Relaxed structures from a DFT study of SiH3I adsorbed on Si-terminated NiSi2(111)

They can include metastable forms and reference structures, such as a clean host or a free molecule. Learned potentials proposed many of the starting structures, and made any amorphous part.

A slab (H3INi36Si73), relaxed in rev-vdW-DF2 with the first 54 atoms held:
113
Lattice="11.5344 0 0 -5.7672 9.9891 0 0 0 30" pbc="T T F"
Si 0 2.22 6
Si 3.845 2.22 6
Si 7.69 2.22 6
Si -1.922 5.55 6
Si 1.922 5.55 6
Si 5.767 5.55 6
Si -3.845 8.879 6
Si 0 8.879 6
Si 3.845 8.879 6
Ni 1.922 1.11 6.785
Ni 5.767 1.11 6.785
Ni 9.612 1.11 6.785
Ni 0 4.44 6.785
Ni 3.845 4.44 6.785
Ni 7.69 4.44 6.785
Ni -1.922 7.769 6.785
Ni 1.922 7.769 6.785
Ni 5.767 7.769 6.785
Si 0 0 7.57
Si 3.845 0 7.57
Si 7.69 0 7.57
Si -1.922 3.33 7.57
Si 1.922 3.33 7.57
Si 5.767 3.33 7.57
Si -3.845 6.659 7.57
Si 0 6.659 7.57
Si 3.845 6.659 7.57
Si 1.922 1.11 9.139
Si 5.767 1.11 9.139
Si 9.612 1.11 9.139
Si 0 4.44 9.139
Si 3.845 4.44 9.139
Si 7.69 4.44 9.139
Si -1.922 7.769 9.139
Si 1.922 7.769 9.139
Si 5.767 7.769 9.139
Ni 0 0 9.924
Ni 3.845 0 9.924
Ni 7.69 0 9.924
Ni -1.922 3.33 9.924
Ni 1.922 3.33 9.924
Ni 5.767 3.33 9.924
Ni -3.845 6.659 9.924
Ni 0 6.659 9.924
Ni 3.845 6.659 9.924
Si 0 2.22 10.709
Si 3.845 2.22 10.709
Si 7.69 2.22 10.709
Si -1.922 5.55 10.709
Si 1.922 5.55 10.709
Si 5.767 5.55 10.709
Si -3.845 8.879 10.709
Si 0 8.879 10.709
Si 3.845 8.879 10.709
Si -1.888 3.31 12.271
Si 1.956 3.309 12.271
Si 5.801 3.31 12.272
Si -3.811 6.64 12.272
Si 0.034 6.64 12.272
Si 3.879 6.639 12.272
Si -5.733 9.97 12.271
Si -1.889 9.97 12.272
Si 1.956 9.97 12.272
Ni 0.036 2.199 13.068
Ni 3.88 2.199 13.064
Ni 7.727 2.199 13.063
Ni -1.886 5.527 13.064
Ni 1.959 5.527 13.062
Ni 5.804 5.528 13.065
Ni -3.809 8.859 13.064
Ni 0.036 8.858 13.064
Ni 3.883 8.859 13.062
Si 5.806 1.088 13.849
Si -1.884 7.746 13.849
Si 1.962 7.747 13.846
Si 1.961 1.087 13.854
Si 9.65 1.087 13.855
Si 0.039 4.418 13.855
Si 3.883 4.417 13.851
Si 7.73 4.417 13.853
Si 5.806 7.747 13.851
Si 0.053 2.189 15.448
Si 3.898 2.187 15.443
Si 7.745 2.189 15.443
Si -1.868 5.517 15.443
Si 1.977 5.516 15.441
Si 5.824 5.517 15.444
Si -3.79 8.849 15.444
Si 0.054 8.848 15.446
Si 3.901 8.849 15.441
Ni 1.979 7.737 16.148
Ni 1.976 1.079 16.161
Ni 5.822 1.08 16.152
Ni 9.665 1.077 16.163
Ni 0.055 4.41 16.163
Ni 3.9 4.407 16.157
Ni 7.745 4.408 16.16
Ni -1.869 7.737 16.152
Ni 5.824 7.738 16.157
Si -1.868 3.299 16.887
Si 1.978 3.299 16.887
Si 5.822 3.296 16.886
Si -3.788 6.629 16.886
Si 0.055 6.633 16.885
Si 3.901 6.627 16.871
Si -5.713 9.956 16.887
Si -1.867 9.957 16.887
Si 1.973 9.955 16.884
H 2.159 6.231 19.695
H 3.387 8.357 19.686
I 0.197 8.785 20.143
Si 2.327 7.555 20.356
H 2.616 7.394 21.807

A slab (H3INi36Si73), relaxed in rev-vdW-DF2 with the first 54 atoms held:
113
Lattice="11.5344 0 0 -5.7672 9.9891 0 0 0 30" pbc="T T F"
Si 0 2.22 6
Si 3.845 2.22 6
Si 7.69 2.22 6
Si -1.922 5.55 6
Si 1.922 5.55 6
Si 5.767 5.55 6
Si -3.845 8.879 6
Si 0 8.879 6
Si 3.845 8.879 6
Ni 1.922 1.11 6.785
Ni 5.767 1.11 6.785
Ni 9.612 1.11 6.785
Ni 0 4.44 6.785
Ni 3.845 4.44 6.785
Ni 7.69 4.44 6.785
Ni -1.922 7.769 6.785
Ni 1.922 7.769 6.785
Ni 5.767 7.769 6.785
Si 0 0 7.57
Si 3.845 0 7.57
Si 7.69 0 7.57
Si -1.922 3.33 7.57
Si 1.922 3.33 7.57
Si 5.767 3.33 7.57
Si -3.845 6.659 7.57
Si 0 6.659 7.57
Si 3.845 6.659 7.57
Si 1.922 1.11 9.139
Si 5.767 1.11 9.139
Si 9.612 1.11 9.139
Si 0 4.44 9.139
Si 3.845 4.44 9.139
Si 7.69 4.44 9.139
Si -1.922 7.769 9.139
Si 1.922 7.769 9.139
Si 5.767 7.769 9.139
Ni 0 0 9.924
Ni 3.845 0 9.924
Ni 7.69 0 9.924
Ni -1.922 3.33 9.924
Ni 1.922 3.33 9.924
Ni 5.767 3.33 9.924
Ni -3.845 6.659 9.924
Ni 0 6.659 9.924
Ni 3.845 6.659 9.924
Si 0 2.22 10.709
Si 3.845 2.22 10.709
Si 7.69 2.22 10.709
Si -1.922 5.55 10.709
Si 1.922 5.55 10.709
Si 5.767 5.55 10.709
Si -3.845 8.879 10.709
Si 0 8.879 10.709
Si 3.845 8.879 10.709
Si -1.889 3.309 12.271
Si 1.956 3.31 12.272
Si 5.801 3.31 12.271
Si -3.811 6.64 12.272
Si 0.034 6.639 12.272
Si 3.878 6.64 12.272
Si -5.734 9.97 12.272
Si -1.889 9.97 12.272
Si 1.957 9.97 12.271
Ni 0.036 2.199 13.064
Ni 3.882 2.199 13.064
Ni 7.726 2.199 13.068
Ni -1.886 5.527 13.062
Ni 1.959 5.528 13.065
Ni 5.804 5.527 13.063
Ni -3.809 8.858 13.064
Ni 0.038 8.859 13.062
Ni 3.881 8.859 13.064
Si 1.961 1.088 13.849
Si -1.883 7.747 13.846
Si 5.806 7.746 13.848
Si 5.805 1.087 13.855
Si 9.651 1.087 13.854
Si 0.038 4.417 13.851
Si 3.885 4.416 13.853
Si 7.728 4.418 13.855
Si 1.962 7.748 13.851
Si 0.054 2.187 15.444
Si 3.9 2.189 15.444
Si 7.743 2.189 15.448
Si -1.868 5.516 15.441
Si 1.98 5.517 15.444
Si 5.821 5.517 15.443
Si -3.791 8.848 15.446
Si 0.057 8.849 15.441
Si 3.9 8.849 15.443
Ni -1.865 7.736 16.148
Ni 1.977 1.079 16.153
Ni 5.821 1.077 16.163
Ni 9.665 1.079 16.161
Ni 0.055 4.406 16.158
Ni 3.9 4.408 16.16
Ni 7.745 4.41 16.163
Ni 1.979 7.738 16.157
Ni 5.821 7.737 16.151
Si -1.867 3.299 16.887
Si 1.977 3.296 16.886
Si 5.822 3.298 16.887
Si -3.791 6.633 16.884
Si 0.057 6.627 16.871
Si 3.902 6.629 16.886
Si -5.712 9.957 16.887
Si -1.872 9.955 16.886
Si 1.977 9.956 16.886
H -1.732 6.171 19.658
H -0.472 8.277 19.709
I -3.66 8.744 20.141
Si -1.551 7.477 20.351
H -1.28 7.28 21.8

A slab (H3INi36Si73), relaxed in rev-vdW-DF2 with the first 54 atoms held:
113
Lattice="11.5344 0 0 -5.7672 9.9891 0 0 0 30" pbc="T T F"
Si 0 2.22 6
Si 3.845 2.22 6
Si 7.69 2.22 6
Si -1.922 5.55 6
Si 1.922 5.55 6
Si 5.767 5.55 6
Si -3.845 8.879 6
Si 0 8.879 6
Si 3.845 8.879 6
Ni 1.922 1.11 6.785
Ni 5.767 1.11 6.785
Ni 9.612 1.11 6.785
Ni 0 4.44 6.785
Ni 3.845 4.44 6.785
Ni 7.69 4.44 6.785
Ni -1.922 7.769 6.785
Ni 1.922 7.769 6.785
Ni 5.767 7.769 6.785
Si 0 0 7.57
Si 3.845 0 7.57
Si 7.69 0 7.57
Si -1.922 3.33 7.57
Si 1.922 3.33 7.57
Si 5.767 3.33 7.57
Si -3.845 6.659 7.57
Si 0 6.659 7.57
Si 3.845 6.659 7.57
Si 1.922 1.11 9.139
Si 5.767 1.11 9.139
Si 9.612 1.11 9.139
Si 0 4.44 9.139
Si 3.845 4.44 9.139
Si 7.69 4.44 9.139
Si -1.922 7.769 9.139
Si 1.922 7.769 9.139
Si 5.767 7.769 9.139
Ni 0 0 9.924
Ni 3.845 0 9.924
Ni 7.69 0 9.924
Ni -1.922 3.33 9.924
Ni 1.922 3.33 9.924
Ni 5.767 3.33 9.924
Ni -3.845 6.659 9.924
Ni 0 6.659 9.924
Ni 3.845 6.659 9.924
Si 0 2.22 10.709
Si 3.845 2.22 10.709
Si 7.69 2.22 10.709
Si -1.922 5.55 10.709
Si 1.922 5.55 10.709
Si 5.767 5.55 10.709
Si -3.845 8.879 10.709
Si 0 8.879 10.709
Si 3.845 8.879 10.709
Si -1.888 3.31 12.271
Si 1.956 3.309 12.271
Si 5.801 3.31 12.272
Si -3.811 6.64 12.272
Si 0.033 6.639 12.272
Si 3.879 6.639 12.272
Si -5.733 9.97 12.271
Si -1.889 9.97 12.272
Si 1.956 9.97 12.272
Ni 0.036 2.199 13.068
Ni 3.88 2.198 13.064
Ni 7.727 2.199 13.064
Ni -1.886 5.527 13.063
Ni 1.959 5.527 13.062
Ni 5.804 5.528 13.065
Ni -3.809 8.859 13.064
Ni 0.036 8.858 13.064
Ni 3.883 8.859 13.062
Si 5.806 1.088 13.849
Si -1.884 7.746 13.848
Si 1.962 7.746 13.845
Si 1.961 1.087 13.854
Si 9.65 1.087 13.855
Si 0.039 4.418 13.855
Si 3.883 4.417 13.851
Si 7.73 4.416 13.852
Si 5.806 7.747 13.851
Si 0.053 2.189 15.448
Si 3.898 2.187 15.444
Si 7.745 2.189 15.443
Si -1.869 5.517 15.443
Si 1.977 5.515 15.441
Si 5.824 5.516 15.444
Si -3.79 8.849 15.443
Si 0.054 8.848 15.446
Si 3.902 8.849 15.44
Ni 1.979 7.736 16.147
Ni 1.976 1.079 16.161
Ni 5.822 1.079 16.153
Ni 9.665 1.077 16.163
Ni 0.055 4.409 16.163
Ni 3.9 4.406 16.157
Ni 7.745 4.407 16.16
Ni -1.869 7.737 16.152
Ni 5.824 7.738 16.157
Si -1.868 3.298 16.887
Si 1.978 3.299 16.887
Si 5.822 3.296 16.886
Si -3.788 6.629 16.886
Si 0.054 6.633 16.884
Si 3.901 6.627 16.871
Si -5.713 9.956 16.886
Si -1.867 9.957 16.887
Si 1.973 9.955 16.885
H 2.105 6.166 19.666
H 3.378 8.265 19.714
I 0.192 8.754 20.141
Si 2.293 7.473 20.356
H 2.561 7.278 21.806

A slab (H3INi36Si73), relaxed in rev-vdW-DF2 with the first 54 atoms held:
113
Lattice="11.5344 0 0 -5.7672 9.9891 0 0 0 30" pbc="T T F"
Si 0 2.22 6
Si 3.845 2.22 6
Si 7.69 2.22 6
Si -1.922 5.55 6
Si 1.922 5.55 6
Si 5.767 5.55 6
Si -3.845 8.879 6
Si 0 8.879 6
Si 3.845 8.879 6
Ni 1.922 1.11 6.785
Ni 5.767 1.11 6.785
Ni 9.612 1.11 6.785
Ni 0 4.44 6.785
Ni 3.845 4.44 6.785
Ni 7.69 4.44 6.785
Ni -1.922 7.769 6.785
Ni 1.922 7.769 6.785
Ni 5.767 7.769 6.785
Si 0 0 7.57
Si 3.845 0 7.57
Si 7.69 0 7.57
Si -1.922 3.33 7.57
Si 1.922 3.33 7.57
Si 5.767 3.33 7.57
Si -3.845 6.659 7.57
Si 0 6.659 7.57
Si 3.845 6.659 7.57
Si 1.922 1.11 9.139
Si 5.767 1.11 9.139
Si 9.612 1.11 9.139
Si 0 4.44 9.139
Si 3.845 4.44 9.139
Si 7.69 4.44 9.139
Si -1.922 7.769 9.139
Si 1.922 7.769 9.139
Si 5.767 7.769 9.139
Ni 0 0 9.924
Ni 3.845 0 9.924
Ni 7.69 0 9.924
Ni -1.922 3.33 9.924
Ni 1.922 3.33 9.924
Ni 5.767 3.33 9.924
Ni -3.845 6.659 9.924
Ni 0 6.659 9.924
Ni 3.845 6.659 9.924
Si 0 2.22 10.709
Si 3.845 2.22 10.709
Si 7.69 2.22 10.709
Si -1.922 5.55 10.709
Si 1.922 5.55 10.709
Si 5.767 5.55 10.709
Si -3.845 8.879 10.709
Si 0 8.879 10.709
Si 3.845 8.879 10.709
Si -1.888 3.31 12.271
Si 1.956 3.31 12.272
Si 5.802 3.31 12.272
Si -3.81 6.64 12.271
Si 0.033 6.639 12.271
Si 3.879 6.64 12.272
Si -5.733 9.97 12.272
Si -1.888 9.969 12.272
Si 1.957 9.969 12.272
Ni 0.036 2.199 13.064
Ni 3.881 2.198 13.064
Ni 7.728 2.199 13.063
Ni -1.886 5.528 13.068
Ni 1.958 5.529 13.062
Ni 5.805 5.529 13.062
Ni -3.807 8.857 13.064
Ni 0.036 8.857 13.063
Ni 3.882 8.858 13.065
Si 1.961 1.087 13.849
Si 5.807 1.087 13.848
Si 3.884 4.418 13.846
Si 9.651 1.089 13.853
Si 0.04 4.416 13.855
Si 7.728 4.416 13.855
Si -1.883 7.746 13.854
Si 1.961 7.746 13.851
Si 5.807 7.746 13.851
Si 0.055 2.188 15.444
Si 3.9 2.187 15.446
Si 7.747 2.187 15.443
Si -1.867 5.516 15.448
Si 1.976 5.518 15.441
Si 5.824 5.518 15.441
Si -3.788 8.847 15.444
Si 0.054 8.846 15.443
Si 3.9 8.85 15.444
Ni 3.901 4.41 16.148
Ni 1.977 1.077 16.153
Ni 5.824 1.076 16.15
Ni 9.668 1.078 16.16
Ni 0.056 4.407 16.163
Ni 7.744 4.406 16.163
Ni -1.867 7.736 16.161
Ni 1.977 7.738 16.157
Ni 5.824 7.738 16.158
Si -1.867 3.297 16.888
Si 1.981 3.296 16.887
Si 5.819 3.294 16.883
Si -3.791 6.627 16.886
Si 0.057 6.628 16.887
Si 3.9 6.629 16.871
Si -5.71 9.958 16.886
Si -1.867 9.958 16.887
Si 1.976 9.958 16.886
H 5.261 5.291 19.641
H 2.81 5.374 19.735
I 3.951 2.358 20.147
Si 4.043 4.816 20.355
H 4.11 5.149 21.803

A slab (H3INi36Si73), relaxed in rev-vdW-DF2 with the first 54 atoms held:
113
Lattice="11.5344 0 0 -5.7672 9.9891 0 0 0 30" pbc="T T F"
Si 0 2.22 6
Si 3.845 2.22 6
Si 7.69 2.22 6
Si -1.922 5.55 6
Si 1.922 5.55 6
Si 5.767 5.55 6
Si -3.845 8.879 6
Si 0 8.879 6
Si 3.845 8.879 6
Ni 1.922 1.11 6.785
Ni 5.767 1.11 6.785
Ni 9.612 1.11 6.785
Ni 0 4.44 6.785
Ni 3.845 4.44 6.785
Ni 7.69 4.44 6.785
Ni -1.922 7.769 6.785
Ni 1.922 7.769 6.785
Ni 5.767 7.769 6.785
Si 0 0 7.57
Si 3.845 0 7.57
Si 7.69 0 7.57
Si -1.922 3.33 7.57
Si 1.922 3.33 7.57
Si 5.767 3.33 7.57
Si -3.845 6.659 7.57
Si 0 6.659 7.57
Si 3.845 6.659 7.57
Si 1.922 1.11 9.139
Si 5.767 1.11 9.139
Si 9.612 1.11 9.139
Si 0 4.44 9.139
Si 3.845 4.44 9.139
Si 7.69 4.44 9.139
Si -1.922 7.769 9.139
Si 1.922 7.769 9.139
Si 5.767 7.769 9.139
Ni 0 0 9.924
Ni 3.845 0 9.924
Ni 7.69 0 9.924
Ni -1.922 3.33 9.924
Ni 1.922 3.33 9.924
Ni 5.767 3.33 9.924
Ni -3.845 6.659 9.924
Ni 0 6.659 9.924
Ni 3.845 6.659 9.924
Si 0 2.22 10.709
Si 3.845 2.22 10.709
Si 7.69 2.22 10.709
Si -1.922 5.55 10.709
Si 1.922 5.55 10.709
Si 5.767 5.55 10.709
Si -3.845 8.879 10.709
Si 0 8.879 10.709
Si 3.845 8.879 10.709
Si -1.889 3.309 12.271
Si 1.956 3.31 12.272
Si 5.802 3.31 12.271
Si -3.811 6.64 12.272
Si 0.035 6.639 12.272
Si 3.879 6.64 12.272
Si -5.733 9.969 12.272
Si -1.888 9.97 12.272
Si 1.957 9.97 12.271
Ni 0.036 2.199 13.064
Ni 3.882 2.199 13.063
Ni 7.726 2.199 13.068
Ni -1.886 5.527 13.062
Ni 1.96 5.528 13.065
Ni 5.804 5.527 13.064
Ni -3.809 8.858 13.064
Ni 0.038 8.859 13.062
Ni 3.881 8.859 13.064
Si 1.962 1.088 13.848
Si -1.883 7.747 13.846
Si 5.806 7.746 13.849
Si 5.806 1.087 13.854
Si 9.651 1.087 13.854
Si 0.038 4.417 13.851
Si 3.885 4.417 13.853
Si 7.728 4.418 13.855
Si 1.962 7.747 13.851
Si 0.054 2.187 15.443
Si 3.9 2.189 15.443
Si 7.743 2.189 15.449
Si -1.868 5.516 15.44
Si 1.98 5.516 15.444
Si 5.821 5.517 15.443
Si -3.791 8.848 15.446
Si 0.057 8.849 15.44
Si 3.9 8.849 15.444
Ni -1.865 7.736 16.148
Ni 1.977 1.08 16.151
Ni 5.821 1.077 16.163
Ni 9.665 1.079 16.161
Ni 0.055 4.406 16.157
Ni 3.9 4.408 16.16
Ni 7.745 4.41 16.163
Ni 1.979 7.738 16.157
Ni 5.821 7.737 16.153
Si -1.867 3.299 16.887
Si 1.977 3.296 16.886
Si 5.821 3.298 16.887
Si -3.79 6.633 16.886
Si 0.056 6.627 16.871
Si 3.902 6.629 16.886
Si -5.712 9.957 16.887
Si -1.872 9.956 16.884
Si 1.977 9.956 16.887
H -1.634 6.261 19.709
H -0.447 8.409 19.666
I -3.642 8.782 20.143
Si -1.487 7.595 20.354
H -1.183 7.456 21.804
